Relaxed crystal structures

MgPt5Zn2 (I4/mmm), relaxed in r2SCAN:
{"group": "I4/mmm", "cell": {"a": 4.03, "c": 14.505}, "sites": [["Mg", "2a", 0, 0, 0], ["Pt", "2b", 0, 0, 0.5], ["Pt", "8g", 0, 0.5, 0.1335], ["Zn", "4e", 0, 0, 0.2491]]}

CaMgPt6 (Fm-3m), relaxed in r2SCAN:
{"group": "Fm-3m", "cell": {"a": 7.998}, "sites": [["Ca", "4a", 0, 0, 0], ["Mg", "4b", 0.5, 0.5, 0.5], ["Pt", "24d", 0, 0.25, 0.25]]}

Sc3Rh2Pt7 (P4/mmm), relaxed in r2SCAN:
{"group": "P4/mmm", "cell": {"a": 3.964, "c": 11.85}, "sites": [["Rh", "2f", 0, 0.5, 0], ["Sc", "2g", 0, 0, 0.1611], ["Pt", "2h", 0.5, 0.5, 0.1628], ["Pt", "4i", 0, 0.5, 0.3308], ["Sc", "1b", 0, 0, 0.5], ["Pt", "1d", 0.5, 0.5, 0.5]]}

Y4Rh3Pt9 (Pm-3m), relaxed in r2SCAN:
{"group": "Pm-3m", "cell": {"a": 8.156}, "sites": [["Y", "8g", 0.2474, 0.2474, 0.2474], ["Rh", "6e", 0.246, 0, 0], ["Pt", "12h", 0.2482, 0.5, 0], ["Pt", "6f", 0.2492, 0.5, 0.5]]}

La4Rh3Pt9 (Pm-3m), relaxed in r2SCAN:
{"group": "Pm-3m", "cell": {"a": 8.388}, "sites": [["La", "8g", 0.2464, 0.2464, 0.2464], ["Rh", "6e", 0.2467, 0, 0], ["Pt", "12h", 0.2484, 0.5, 0], ["Pt", "6f", 0.2493, 0.5, 0.5]]}

Y4Ru3Pt9 (Pm-3m), relaxed in r2SCAN:
{"group": "Pm-3m", "cell": {"a": 8.168}, "sites": [["Y", "8g", 0.2505, 0.2505, 0.2505], ["Ru", "6e", 0.2335, 0, 0], ["Pt", "12h", 0.2463, 0.5, 0], ["Pt", "6f", 0.248, 0.5, 0.5]]}

Y2RhPt5 (P-3m1), relaxed in r2SCAN:
{"group": "P-3m1", "cell": {"a": 11.554, "c": 7.071}, "sites": [["Y", "1b", 0, 0, 0.5], ["Y", "3f", 0.5, 0, 0.5], ["Y", "6i", 0.1647, 0.8353, 0.1649], ["Y", "2d", "1/3", "2/3", 0.8324], ["Rh", "6i", 0.9187, 0.0813, 0.1656], ["Pt", "6i", 0.4168, 0.5832, 0.1667], ["Pt", "12j", 0.4147, 0.0829, 0.1659], ["Pt", "6h", 0.2476, 0, 0.5], ["Pt", "6i", 0.2493, 0.7507, 0.4999]]}

CaY11Rh6Pt30 (P-3m1), relaxed in r2SCAN:
{"group": "P-3m1", "cell": {"a": 11.545, "c": 7.069}, "sites": [["Ca", "1b", 0, 0, 0.5], ["Y", "3f", 0.5, 0, 0.5], ["Y", "6i", 0.1645, 0.8355, 0.165], ["Y", "2d", "1/3", "2/3", 0.8326], ["Rh", "6i", 0.9189, 0.0811, 0.1649], ["Pt", "6i", 0.4168, 0.5832, 0.1669], ["Pt", "12j", 0.4146, 0.083, 0.1657], ["Pt", "6h", 0.2472, 0, 0.5], ["Pt", "6i", 0.2492, 0.7508, 0.4999]]}

Y4Rh3Pt9 (R-3m), relaxed in r2SCAN:
{"group": "R-3m", "cell": {"a": 10.639, "c": 26.429}, "sites": [["Y", "3a", 0, 0, 0], ["Y", "9e", 0.5, 0, 0], ["Y", "6c", 0, 0, 0.1413], ["Y", "18h", 0.4986, 0.5014, 0.1399], ["Pt", "3b", 0, 0, 0.5], ["Rh", "9d", 0.5, 0, 0.5], ["Pt", "6c", 0, 0, 0.3336], ["Pt", "18h", 0.4997, 0.5003, 0.3331], ["Rh", "18h", 0.2507, 0.7493, 0.0835], ["Pt", "18h", 0.7494, 0.2506, 0.0858], ["Pt", "36i", 0.2504, -0.0033, 0.086]]}

Y4Rh3Pt9 (I4/mmm), relaxed in r2SCAN:
{"group": "I4/mmm", "cell": {"a": 8.104, "c": 8.242}, "sites": [["Y", "8h", 0.251, 0.251, 0], ["Pt", "2a", 0, 0, 0], ["Rh", "2b", 0, 0, 0.5], ["Rh", "4c", 0, 0.5, 0], ["Pt", "16n", 0, 0.2506, 0.2513]]}
